Relaxed structures: Cm InGa3N4(010) [wurtzite (11-20)] on Fm-3m NaCl(100)

1 cell of InGa3N4(010) on 4 of NaCl(100), with [001] along [001]; the film is strained by +4.1% and −2.2% in the plane and −0.2% along its normal. The learned potential PET-MAD placed the film on the substrate, for up to three pairs of terminations. DFT then relaxed up to 6 Å on each side of the interface, with the rest of the substrate held and the rest of the film rigid, and the same atoms of each slab alone.

The interface (28 Cl, 42 Ga, 14 In, 56 N and 28 Na atoms), relaxed in r2SCAN+rVV10:
168
Lattice="3.9255 3.9255 0 -7.8509 7.8509 0 0 0 53.76" pbc="T T F"
Cl -1.96 1.96 6.708
Cl -5.885 5.886 6.708
Cl -1.96 5.886 6.708
Cl -5.885 9.811 6.708
Na -3.922 3.924 6.814
Na 0.003 3.925 6.814
Na -7.848 7.85 6.814
Na -3.922 7.85 6.814
Na -1.952 1.968 9.522
Na -5.877 5.893 9.522
Na -1.952 5.893 9.522
Na -5.877 9.819 9.522
Cl -3.923 3.925 9.553
Cl 0.002 3.925 9.553
Cl -7.848 7.85 9.553
Cl -3.923 7.85 9.553
Na 0 0 12.32
Cl -1.963 1.963 12.32
Cl 1.963 1.963 12.32
Na -3.926 3.926 12.32
Na 0 3.926 12.32
Cl -5.888 5.888 12.32
Cl -1.963 5.888 12.32
Na -3.925 7.851 12.32
Cl 0 0 15.096
Na -1.963 1.963 15.096
Na 1.963 1.963 15.096
Cl -3.925 3.925 15.096
Cl 0 3.926 15.096
Na -5.888 5.888 15.096
Na -1.963 5.888 15.096
Cl -3.925 7.851 15.096
Na 0 0 17.871
Cl -1.963 1.963 17.871
Cl 1.963 1.963 17.871
Na -3.926 3.926 17.871
Na 0 3.926 17.871
Cl -5.888 5.888 17.871
Cl -1.963 5.888 17.871
Na -3.925 7.851 17.871
Na 1.952 1.966 20.568
Na -1.965 5.915 20.643
Na -1.953 1.954 20.664
Cl -3.905 3.933 20.654
Cl -0.013 3.937 20.675
Cl -3.935 7.853 20.685
Na -1.961 9.807 20.672
Cl -3.919 11.768 20.652
Cl -5.853 9.824 23.283
Na -3.873 3.922 23.421
Cl -1.921 6 23.443
Na -0.074 4.033 23.508
Cl 2.005 5.791 23.476
Cl -1.967 9.745 23.504
Na -3.916 11.7 23.469
Na -3.918 7.847 23.585
N -3.309 4.013 25.651
In 1.206 1.982 25.766
N -0.193 3.517 25.817
N -7.34 7.864 25.788
N -4.052 7.231 25.911
Ga -1.918 2.803 25.999
Ga -2.808 5.795 25.956
Ga -5.875 6.721 26.019
Ga 3.315 3.874 27.347
In -0.693 7.835 27.29
N -5.221 9.92 27.313
Ga -0.001 4.599 27.379
N 1.841 5.35 27.39
N -1.518 5.902 27.388
Ga -3.901 8.458 27.402
N -2.194 9.364 27.433
In 1.313 1.988 28.989
Ga -1.938 2.58 29.039
N -0.218 3.514 29.03
N -3.29 4.011 28.973
Ga -2.617 5.821 29.026
Ga -5.925 6.561 29.048
N -4.068 7.3 29.045
N -7.408 7.897 29.019
Ga 3.281 3.876 30.639
Ga -0.046 4.594 30.639
N 1.822 5.331 30.639
N -1.523 5.935 30.638
In -0.66 7.87 30.639
Ga -3.905 8.446 30.639
N -2.192 9.395 30.639
N -5.221 9.912 30.638
In 1.303 1.982 32.268
Ga -1.942 2.558 32.267
N -0.229 3.507 32.268
N -3.259 4.023 32.267
Ga -2.607 5.838 32.267
Ga -5.934 6.556 32.268
N -4.066 7.294 32.268
N -7.411 7.898 32.267
Ga 3.281 3.876 33.896
Ga -0.046 4.594 33.897
N 1.822 5.331 33.897
N -1.523 5.935 33.896
In -0.66 7.87 33.897
Ga -3.905 8.446 33.896
N -2.192 9.395 33.897
N -5.221 9.912 33.896
In 1.303 1.982 35.526
Ga -1.942 2.558 35.525
N -0.229 3.507 35.526
N -3.259 4.023 35.525
Ga -2.607 5.838 35.525
Ga -5.934 6.556 35.526
N -4.066 7.294 35.526
N -7.411 7.898 35.525
Ga 3.281 3.876 37.154
Ga -0.046 4.594 37.154
N 1.822 5.331 37.155
N -1.523 5.935 37.154
In -0.66 7.87 37.154
Ga -3.905 8.446 37.154
N -2.192 9.395 37.155
N -5.221 9.912 37.154
In 1.303 1.982 38.783
Ga -1.942 2.558 38.783
N -0.229 3.507 38.784
N -3.259 4.023 38.783
Ga -2.607 5.838 38.783
Ga -5.934 6.556 38.783
N -4.066 7.294 38.784
N -7.411 7.898 38.783
Ga 3.281 3.876 40.412
Ga -0.046 4.594 40.412
N 1.822 5.331 40.413
N -1.523 5.935 40.412
In -0.66 7.87 40.412
Ga -3.905 8.446 40.412
N -2.192 9.395 40.413
N -5.221 9.912 40.412
In 1.303 1.982 42.041
Ga -1.942 2.558 42.041
N -0.229 3.507 42.042
N -3.259 4.023 42.041
Ga -2.607 5.838 42.041
Ga -5.934 6.556 42.041
N -4.066 7.294 42.041
N -7.411 7.898 42.041
Ga 3.27 3.861 43.647
Ga -0.032 4.599 43.623
N 1.82 5.338 43.636
Ga -3.901 8.471 43.632
N -1.523 5.931 43.673
In -0.646 7.873 43.693
N -2.178 9.402 43.656
N -5.257 9.903 43.712
N -0.228 3.466 45.234
Ga -1.932 2.569 45.282
Ga -5.874 6.56 45.311
N -4.038 7.32 45.3
N -7.398 7.857 45.286
In 1.275 1.934 45.413
N -3.264 4.029 45.391
Ga -2.57 5.827 45.354
Ga 0.042 4.786 46.602
Ga -3.87 8.749 46.637
Ga 3.045 3.802 46.671
N 1.851 5.226 46.744
N -1.425 5.864 46.923
In -0.81 7.84 46.919
N -2.141 9.393 46.879
N -5.259 9.895 47.07

The strained slab of Cm InGa3N4(010) [wurtzite (11-20)] alone (42 Ga, 14 In and 56 N atoms), relaxed in r2SCAN+rVV10:
112
Lattice="3.9255 3.9255 0 -7.8509 7.8509 0 0 0 34.56" pbc="T T F"
N -3.298 4.016 6.549
In 1.162 1.973 6.675
N -7.316 7.853 6.709
N -0.192 3.507 6.754
Ga -2.848 5.774 6.948
N -4.049 7.196 6.879
Ga -1.916 2.865 6.994
Ga -5.859 6.766 7.026
In -0.696 7.83 8.203
N -5.23 9.927 8.22
Ga 3.311 3.878 8.269
Ga 0.01 4.599 8.315
N 1.843 5.356 8.33
N -1.51 5.899 8.335
Ga -3.903 8.468 8.334
N -2.196 9.359 8.386
In 1.315 1.991 9.917
N -3.297 4.016 9.906
Ga -1.94 2.587 9.987
N -0.217 3.517 9.973
Ga -2.621 5.826 9.97
Ga -5.927 6.566 9.996
N -4.073 7.308 9.988
N -7.413 7.901 9.952
Ga 3.277 3.881 11.578
Ga -0.05 4.599 11.579
N 1.819 5.336 11.579
N -1.527 5.941 11.578
In -0.664 7.875 11.579
Ga -3.908 8.451 11.578
N -2.195 9.4 11.579
N -5.225 9.917 11.578
In 1.299 1.987 13.207
Ga -1.946 2.563 13.207
N -0.233 3.512 13.208
N -3.262 4.029 13.207
Ga -2.611 5.844 13.207
Ga -5.938 6.562 13.207
N -4.07 7.299 13.208
N -7.415 7.903 13.207
Ga 3.277 3.881 14.836
Ga -0.05 4.599 14.836
N 1.819 5.336 14.837
N -1.527 5.941 14.836
In -0.664 7.875 14.836
Ga -3.908 8.451 14.836
N -2.195 9.4 14.837
N -5.225 9.917 14.836
In 1.299 1.987 16.465
Ga -1.946 2.563 16.465
N -0.233 3.512 16.466
N -3.262 4.029 16.465
Ga -2.611 5.844 16.465
Ga -5.938 6.562 16.465
N -4.07 7.299 16.466
N -7.415 7.903 16.465
Ga 3.277 3.881 18.094
Ga -0.05 4.599 18.094
N 1.819 5.336 18.095
N -1.527 5.941 18.094
In -0.664 7.875 18.094
Ga -3.908 8.451 18.094
N -2.195 9.4 18.095
N -5.225 9.917 18.094
In 1.299 1.987 19.723
Ga -1.946 2.563 19.723
N -0.233 3.512 19.724
N -3.262 4.029 19.723
Ga -2.611 5.844 19.723
Ga -5.938 6.562 19.723
N -4.07 7.299 19.724
N -7.415 7.903 19.723
Ga 3.277 3.881 21.352
Ga -0.05 4.599 21.352
N 1.819 5.336 21.352
N -1.527 5.941 21.352
In -0.664 7.875 21.352
Ga -3.908 8.451 21.352
N -2.195 9.4 21.352
N -5.225 9.917 21.352
In 1.299 1.987 22.981
Ga -1.946 2.563 22.981
N -0.233 3.512 22.982
N -3.262 4.029 22.981
Ga -2.611 5.844 22.981
Ga -5.938 6.562 22.981
N -4.07 7.299 22.981
N -7.415 7.903 22.981
Ga 3.266 3.867 24.586
Ga -0.036 4.605 24.562
N 1.817 5.344 24.575
N -1.527 5.936 24.613
In -0.649 7.879 24.633
Ga -3.905 8.477 24.572
N -2.181 9.408 24.596
N -5.26 9.908 24.652
Ga -1.936 2.575 26.222
N -0.231 3.471 26.174
N -4.042 7.325 26.24
N -7.401 7.862 26.226
N -3.267 4.034 26.331
Ga -2.574 5.832 26.294
Ga -5.877 6.565 26.251
In 1.271 1.94 26.352
Ga 0.039 4.792 27.541
Ga 3.042 3.807 27.611
Ga -3.873 8.754 27.577
N 1.847 5.231 27.684
N -2.144 9.398 27.819
N -1.428 5.87 27.863
In -0.814 7.845 27.859
N -5.262 9.9 28.01
